Relaxed structures: Fm-3m NaCl(100) on P-3m1 Nd2O2Se(01-11)

8 cells of NaCl(100) on 4 of Nd2O2Se(01-11), with [01-1] along [1-213]; the film is strained by +2.9% and −1.5% in the plane and −0.1% along its normal. The learned potential PET-MAD placed the film on the substrate, for up to three pairs of terminations. DFT then relaxed up to 6 Å on each side of the interface, with the rest of the substrate held and the rest of the film rigid, and the same atoms of each slab alone.

The interface (56 Cl, 56 Na, 48 Nd, 48 O and 24 Se atoms), relaxed in r2SCAN+rVV10:
232
Lattice="-1.9953 7.8274 0 -15.9622 0 0 0 0 50.4" pbc="T T F"
O -15.965 3.271 7.035
O -11.974 3.271 7.035
O -7.984 3.271 7.035
O -3.993 3.271 7.035
Nd -13.972 2.199 7.608
Nd -9.982 2.199 7.608
Nd -5.991 2.199 7.608
Nd -2 2.199 7.608
Se -13.969 7.625 7.551
Se -9.979 7.625 7.551
Se -5.988 7.625 7.551
Se -1.998 7.625 7.551
Nd -15.965 5.339 8.002
Nd -11.975 5.339 8.002
Nd -7.984 5.339 8.002
Nd -3.994 5.339 8.002
O -13.967 4.311 8.801
O -9.977 4.311 8.801
O -5.986 4.311 8.801
O -1.996 4.311 8.801
O -13.969 1.683 9.982
O -9.978 1.683 9.982
O -5.987 1.683 9.982
O -1.997 1.683 9.982
Nd -15.966 0.613 10.763
Nd -11.976 0.613 10.763
Nd -7.985 0.613 10.763
Nd -3.995 0.613 10.763
Se -15.964 6.133 10.935
Se -11.974 6.133 10.935
Se -7.983 6.133 10.935
Se -3.993 6.133 10.935
Nd -13.969 3.806 11.118
Nd -9.978 3.806 11.118
Nd -5.987 3.806 11.118
Nd -1.997 3.806 11.118
O -15.962 2.727 11.903
O -11.972 2.727 11.903
O -7.981 2.727 11.903
O -3.991 2.727 11.903
O -15.962 0.127 13.192
O -11.972 0.127 13.192
O -7.981 0.127 13.192
O -3.991 0.127 13.192
Nd -15.962 6.903 13.959
Nd -11.972 6.903 13.959
Nd -7.981 6.903 13.959
Nd -3.991 6.903 13.959
Se -13.967 4.578 14.098
Se -9.976 4.578 14.098
Se -5.986 4.578 14.098
Se -1.995 4.578 14.098
Nd -15.962 2.252 14.238
Nd -11.972 2.252 14.238
Nd -7.981 2.252 14.238
Nd -3.991 2.252 14.238
O -13.967 1.201 15.004
O -9.976 1.201 15.004
O -5.986 1.201 15.004
O -1.995 1.201 15.004
O -15.962 6.428 16.293
O -11.972 6.428 16.293
O -7.981 6.428 16.293
O -3.991 6.428 16.293
Nd -13.967 5.377 17.059
Nd -9.976 5.377 17.059
Nd -5.986 5.377 17.059
Nd -1.995 5.377 17.059
Se -15.962 3.052 17.199
Se -11.972 3.052 17.199
Se -7.981 3.052 17.199
Se -3.991 3.052 17.199
Nd -13.967 0.726 17.339
Nd -9.976 0.726 17.339
Nd -5.986 0.726 17.339
Nd -1.995 0.726 17.339
O -13.967 7.502 18.105
O -9.976 7.502 18.105
O -5.986 7.502 18.105
O -1.995 7.502 18.105
O -13.95 4.898 19.39
O -9.974 4.911 19.397
O -6.009 4.928 19.397
O -1.999 4.912 19.398
Nd -15.949 3.85 20.118
Nd -11.95 3.837 20.142
Nd -4.023 3.877 20.121
Nd -7.99 3.863 20.158
Se -13.951 1.5 20.28
Se -9.972 1.51 20.324
Se -6.007 1.542 20.322
Se -2.002 1.541 20.275
Nd -13.949 7.001 20.474
Nd -9.988 7.032 20.477
Nd -1.981 7.015 20.477
Nd -6.014 7.057 20.468
O -15.947 5.947 21.215
O -11.965 5.938 21.238
O -7.991 5.995 21.232
O -4.01 6.011 21.199
O -15.894 3.272 22.387
O -11.918 3.275 22.425
O -4.054 3.379 22.399
O -7.996 3.371 22.459
Nd -2.043 2.357 23.084
Nd -13.94 2.205 23.151
Nd -9.967 2.312 23.27
Nd -6.029 2.429 23.267
Se -8.016 0.015 23.525
Se -4.041 0.129 23.532
Nd -15.875 5.331 23.521
Nd -3.97 5.502 23.482
Se -13.967 7.727 23.542
Se -0.027 0.014 23.565
Nd -11.947 5.37 23.56
Nd -7.992 5.519 23.552
O -1.958 4.463 23.938
O -13.875 4.215 24.203
O -9.937 4.404 24.221
O -5.97 4.574 24.156
Cl -7.053 2.475 26.31
Na -8.422 0.197 26.434
Cl -10.803 1.89 26.357
Na -4.646 0.903 26.497
Cl -3.447 3.367 26.453
Na -13.408 3.583 26.484
Na -9.624 4.232 26.513
Na -5.761 4.89 26.498
Cl -8.07 6.398 26.543
Na -1.906 6.495 26.512
Na -14.227 7.386 26.486
Cl -14.508 1.132 26.619
Cl -15.777 4.942 26.609
Cl -11.939 5.814 26.587
Na -1.025 2.219 26.733
Cl -4.329 7.354 26.679
Cl -8.49 0.279 29.283
Cl -4.76 1.186 29.316
Na -10.868 1.79 29.261
Na -7.115 2.668 29.262
Cl -13.232 3.311 29.322
Na -3.395 3.681 29.263
Cl -9.494 4.177 29.308
Cl -5.766 5.077 29.328
Cl -2.001 6.183 29.345
Na -8.112 6.589 29.326
Cl -14.227 7.207 29.315
Na -14.583 0.841 29.356
Cl -1.019 2.253 29.39
Na -15.616 4.756 29.358
Na -11.864 5.708 29.352
Na -4.394 7.55 29.367
Na -8.497 0.286 32.104
Cl -14.607 0.775 32.104
Na -4.756 1.264 32.104
Cl -10.866 1.753 32.104
Na -1.015 2.243 32.104
Cl -7.125 2.732 32.104
Na -13.236 3.221 32.104
Cl -3.384 3.71 32.104
Na -9.494 4.199 32.104
Cl -15.605 4.689 32.104
Na -5.753 5.178 32.104
Cl -11.864 5.667 32.104
Na -2.012 6.156 32.104
Cl -8.123 6.645 32.104
Na -14.233 7.135 32.104
Cl -4.382 7.624 32.104
Cl -8.497 0.286 34.878
Na -14.607 0.775 34.878
Cl -4.756 1.264 34.878
Na -10.866 1.753 34.878
Cl -1.015 2.243 34.878
Na -7.125 2.732 34.878
Cl -13.236 3.221 34.878
Na -3.384 3.71 34.878
Cl -9.494 4.199 34.878
Na -15.605 4.689 34.878
Cl -5.753 5.178 34.878
Na -11.864 5.667 34.878
Cl -2.012 6.156 34.878
Na -8.123 6.645 34.878
Cl -14.233 7.135 34.878
Na -4.382 7.624 34.878
Na -8.497 0.286 37.653
Cl -14.607 0.775 37.653
Na -4.756 1.264 37.653
Cl -10.866 1.753 37.653
Na -1.015 2.243 37.653
Cl -7.125 2.732 37.653
Na -13.236 3.221 37.653
Cl -3.384 3.71 37.653
Na -9.494 4.199 37.653
Cl -15.605 4.689 37.653
Na -5.753 5.178 37.653
Cl -11.864 5.667 37.653
Na -2.012 6.156 37.653
Cl -8.123 6.645 37.653
Na -14.233 7.135 37.653
Cl -4.382 7.624 37.653
Cl -8.494 0.284 40.415
Na -14.595 0.779 40.444
Cl -4.753 1.262 40.415
Na -10.854 1.757 40.444
Cl -1.012 2.241 40.415
Na -7.112 2.736 40.444
Cl -13.233 3.219 40.415
Na -3.371 3.714 40.444
Cl -9.492 4.197 40.415
Na -15.592 4.693 40.444
Cl -5.751 5.176 40.415
Na -11.851 5.671 40.444
Cl -2.01 6.154 40.415
Na -8.11 6.649 40.444
Cl -14.231 7.133 40.415
Na -4.369 7.628 40.444
Na -8.492 0.283 43.146
Na -4.75 1.262 43.146
Na -1.009 2.24 43.146
Na -13.23 3.218 43.146
Na -9.489 4.197 43.146
Na -5.748 5.175 43.146
Na -2.007 6.154 43.146
Na -14.228 7.132 43.146
Cl -14.604 0.771 43.252
Cl -10.863 1.749 43.252
Cl -7.121 2.728 43.252
Cl -3.38 3.706 43.252
Cl -15.601 4.684 43.252
Cl -11.86 5.663 43.252
Cl -8.119 6.641 43.252
Cl -4.378 7.62 43.252

The strained slab of Fm-3m NaCl(100) alone (56 Cl and 56 Na atoms), relaxed in r2SCAN+rVV10:
112
Lattice="-1.9953 7.8274 0 -15.9622 0 0 0 0 30.24" pbc="T T F"
Cl -14.62 0.778 6.75
Cl -10.88 1.761 6.749
Cl -7.14 2.743 6.748
Cl -15.617 4.693 6.749
Cl -3.398 3.722 6.75
Cl -11.879 5.674 6.751
Na -2.016 6.17 6.848
Cl -8.138 6.657 6.751
Cl -4.399 7.634 6.75
Na -8.506 0.296 6.855
Na -4.77 1.277 6.856
Na -1.027 2.252 6.857
Na -13.245 3.23 6.856
Na -9.508 4.21 6.857
Na -5.766 5.192 6.856
Na -14.243 7.14 6.856
Na -14.625 0.782 9.549
Na -10.884 1.763 9.549
Na -3.399 3.722 9.547
Na -15.622 4.699 9.548
Na -11.881 5.677 9.546
Na -8.14 6.657 9.546
Na -4.401 7.634 9.548
Cl -8.516 0.299 9.581
Cl -4.775 1.278 9.582
Cl -1.032 2.251 9.582
Na -7.141 2.744 9.55
Cl -13.254 3.23 9.583
Cl -9.513 4.21 9.581
Cl -5.773 5.191 9.583
Cl -2.031 6.164 9.582
Cl -14.251 7.144 9.582
Na -8.518 0.301 12.344
Cl -14.628 0.79 12.344
Na -4.777 1.279 12.344
Cl -10.887 1.768 12.344
Na -1.036 2.257 12.344
Cl -7.146 2.747 12.344
Na -13.257 3.236 12.344
Cl -3.405 3.725 12.344
Na -9.515 4.214 12.344
Cl -15.626 4.704 12.344
Na -5.774 5.193 12.344
Cl -11.885 5.682 12.344
Na -2.033 6.171 12.344
Cl -8.144 6.66 12.344
Na -14.254 7.15 12.344
Cl -4.402 7.639 12.344
Cl -8.518 0.301 15.119
Na -14.628 0.79 15.119
Cl -4.777 1.279 15.119
Na -10.887 1.768 15.119
Cl -1.036 2.257 15.119
Na -7.146 2.747 15.119
Cl -13.257 3.236 15.119
Na -3.405 3.725 15.119
Cl -9.515 4.214 15.119
Na -15.626 4.704 15.119
Cl -5.774 5.193 15.119
Na -11.885 5.682 15.119
Cl -2.033 6.171 15.119
Na -8.144 6.66 15.119
Cl -14.254 7.15 15.119
Na -4.402 7.639 15.119
Na -8.518 0.301 17.893
Cl -14.628 0.79 17.893
Na -4.777 1.279 17.893
Cl -10.887 1.768 17.893
Na -1.036 2.257 17.893
Cl -7.146 2.747 17.893
Na -13.257 3.236 17.893
Cl -3.405 3.725 17.893
Na -9.515 4.214 17.893
Cl -15.626 4.704 17.893
Na -5.774 5.193 17.893
Cl -11.885 5.682 17.893
Na -2.033 6.171 17.893
Cl -8.144 6.66 17.893
Na -14.254 7.15 17.893
Cl -4.402 7.639 17.893
Cl -8.515 0.299 20.655
Na -14.616 0.794 20.684
Cl -4.774 1.277 20.655
Na -10.874 1.772 20.684
Cl -1.033 2.256 20.655
Na -7.133 2.751 20.684
Cl -13.254 3.234 20.655
Na -3.392 3.729 20.684
Cl -9.513 4.213 20.655
Na -15.613 4.708 20.684
Cl -5.772 5.191 20.655
Na -11.872 5.686 20.684
Cl -2.031 6.169 20.655
Na -8.131 6.665 20.684
Cl -14.252 7.148 20.655
Na -4.39 7.643 20.684
Na -8.512 0.298 23.387
Na -4.771 1.276 23.387
Na -1.03 2.255 23.387
Na -13.251 3.233 23.387
Na -9.51 4.212 23.387
Na -5.769 5.19 23.387
Na -2.028 6.169 23.387
Na -14.249 7.147 23.387
Cl -14.625 0.786 23.492
Cl -10.883 1.764 23.492
Cl -7.142 2.743 23.492
Cl -3.401 3.721 23.492
Cl -15.622 4.699 23.492
Cl -11.881 5.678 23.492
Cl -8.14 6.656 23.492
Cl -4.399 7.635 23.492
